Relaxed structures: Cs6OTe2

In Cs6OTe2, every Cs atom was replaced by Na, K or Rb. Each began in the structure of Cs6OTe2, and the atoms and the lattice relaxed within its symmetry.

Cs6OTe2 (Fm-3m), relaxed in N12 (VASP):
{"group": "Fm-3m", "cell": {"a": 11.591}, "sites": [["Cs", "24e", 0, 0, 0.2397], ["O", "4a", 0, 0, 0], ["Te", "8c", 0.25, 0.25, 0.25]]}

Cs6OTe2 (Fm-3m), relaxed in LDA (GPAW):
{"group": "Fm-3m", "cell": {"a": 11.112}, "sites": [["Cs", "24e", 0, 0, 0.2448], ["O", "4a", 0, 0, 0], ["Te", "8c", 0.25, 0.25, 0.25]]}

Na6OTe2 (Fm-3m), relaxed in r2SCAN (our DFT code):
{"group": "Fm-3m", "cell": {"a": 9.626}, "sites": [["Na", "24e", 0, 0, 0.227], ["O", "4a", 0, 0, 0], ["Te", "8c", 0.25, 0.25, 0.25]]}

Na6OTe2 (Fm-3m), relaxed in N12 (VASP):
{"group": "Fm-3m", "cell": {"a": 9.612}, "sites": [["Na", "24e", 0, 0, 0.2283], ["O", "4a", 0, 0, 0], ["Te", "8c", 0.25, 0.25, 0.25]]}

Na6OTe2 (Fm-3m), relaxed in LDA (GPAW):
{"group": "Fm-3m", "cell": {"a": 9.396}, "sites": [["Na", "24e", 0, 0, 0.2295], ["O", "4a", 0, 0, 0], ["Te", "8c", 0.25, 0.25, 0.25]]}

Na6OTe2 (Fm-3m), relaxed in r2SCAN+D3(BJ)-ATM (our DFT code):
{"group": "Fm-3m", "cell": {"a": 9.53}, "sites": [["Na", "24e", 0, 0, 0.2284], ["O", "4a", 0, 0, 0], ["Te", "8c", 0.25, 0.25, 0.25]]}

K6OTe2 (Fm-3m), relaxed in r2SCAN (our DFT code):
{"group": "Fm-3m", "cell": {"a": 10.677}, "sites": [["K", "24e", 0, 0, 0.2334], ["O", "4a", 0, 0, 0], ["Te", "8c", 0.25, 0.25, 0.25]]}

K6OTe2 (Fm-3m), relaxed in N12 (VASP):
{"group": "Fm-3m", "cell": {"a": 10.712}, "sites": [["K", "24e", 0, 0, 0.2321], ["O", "4a", 0, 0, 0], ["Te", "8c", 0.25, 0.25, 0.25]]}

K6OTe2 (Fm-3m), relaxed in LDA (GPAW):
{"group": "Fm-3m", "cell": {"a": 10.3}, "sites": [["K", "24e", 0, 0, 0.236], ["O", "4a", 0, 0, 0], ["Te", "8c", 0.25, 0.25, 0.25]]}

K6OTe2 (Fm-3m), relaxed in r2SCAN+D3(BJ)-ATM (our DFT code):
{"group": "Fm-3m", "cell": {"a": 10.563}, "sites": [["K", "24e", 0, 0, 0.235], ["O", "4a", 0, 0, 0], ["Te", "8c", 0.25, 0.25, 0.25]]}

Rb6OTe2 (Fm-3m), relaxed in PBEsol (our DFT code):
{"group": "Fm-3m", "cell": {"a": 10.955}, "sites": [["O", "4a", 0, 0, 0], ["Rb", "24e", 0, 0, 0.238], ["Te", "8c", 0.25, 0.25, 0.25]]}

Rb6OTe2 (Fm-3m), relaxed in N12 (VASP):
{"group": "Fm-3m", "cell": {"a": 11.163}, "sites": [["O", "4a", 0, 0, 0], ["Rb", "24e", 0, 0, 0.2352], ["Te", "8c", 0.25, 0.25, 0.25]]}

Rb6OTe2 (Fm-3m), relaxed in LDA (GPAW):
{"group": "Fm-3m", "cell": {"a": 10.682}, "sites": [["O", "4a", 0, 0, 0], ["Rb", "24e", 0, 0, 0.2407], ["Te", "8c", 0.25, 0.25, 0.25]]}

Rb6OTe2 (Fm-3m), relaxed in r2SCAN+D3(BJ)-ATM (our DFT code):
{"group": "Fm-3m", "cell": {"a": 10.981}, "sites": [["O", "4a", 0, 0, 0], ["Rb", "24e", 0, 0, 0.2389], ["Te", "8c", 0.25, 0.25, 0.25]]}

Rb6OTe2 (Fm-3m), relaxed in HSE06 (VASP):
{"group": "Fm-3m", "cell": {"a": 11.168}, "sites": [["O", "4a", 0, 0, 0], ["Rb", "24e", 0, 0, 0.2359], ["Te", "8c", 0.25, 0.25, 0.25]]}

Rb6OTe2 (Fm-3m), held on the lattice of Cs6OTe2, relaxed in r2SCAN (our DFT code):
{"group": "Fm-3m", "cell": {"a": 11.575}, "sites": [["O", "4a", 0, 0, 0], ["Rb", "24e", 0, 0, 0.2309], ["Te", "8c", 0.25, 0.25, 0.25]]}

Rb6OTe2 (Fm-3m), held on the lattice of Cs6OTe2, relaxed in PBEsol (our DFT code):
{"group": "Fm-3m", "cell": {"a": 11.357}, "sites": [["O", "4a", 0, 0, 0], ["Rb", "24e", 0, 0, 0.2326], ["Te", "8c", 0.25, 0.25, 0.25]]}

Rb6OTe2 (Fm-3m), held on the lattice of Cs6OTe2, relaxed in N12 (VASP):
{"group": "Fm-3m", "cell": {"a": 11.591}, "sites": [["O", "4a", 0, 0, 0], ["Rb", "24e", 0, 0, 0.2298], ["Te", "8c", 0.25, 0.25, 0.25]]}

Rb6OTe2 (Fm-3m), held on the lattice of Cs6OTe2, relaxed in LDA (GPAW):
{"group": "Fm-3m", "cell": {"a": 11.112}, "sites": [["O", "4a", 0, 0, 0], ["Rb", "24e", 0, 0, 0.2345], ["Te", "8c", 0.25, 0.25, 0.25]]}

Rb6OTe2 (Fm-3m), held on the lattice of Cs6OTe2, relaxed in r2SCAN+D3(BJ)-ATM (our DFT code):
{"group": "Fm-3m", "cell": {"a": 11.476}, "sites": [["O", "4a", 0, 0, 0], ["Rb", "24e", 0, 0, 0.2322], ["Te", "8c", 0.25, 0.25, 0.25]]}

Rb6OTe2 (Fm-3m), held on the lattice of Cs6OTe2, relaxed in HSE06 (VASP):
{"group": "Fm-3m", "cell": {"a": 11.644}, "sites": [["O", "4a", 0, 0, 0], ["Rb", "24e", 0, 0, 0.2297], ["Te", "8c", 0.25, 0.25, 0.25]]}
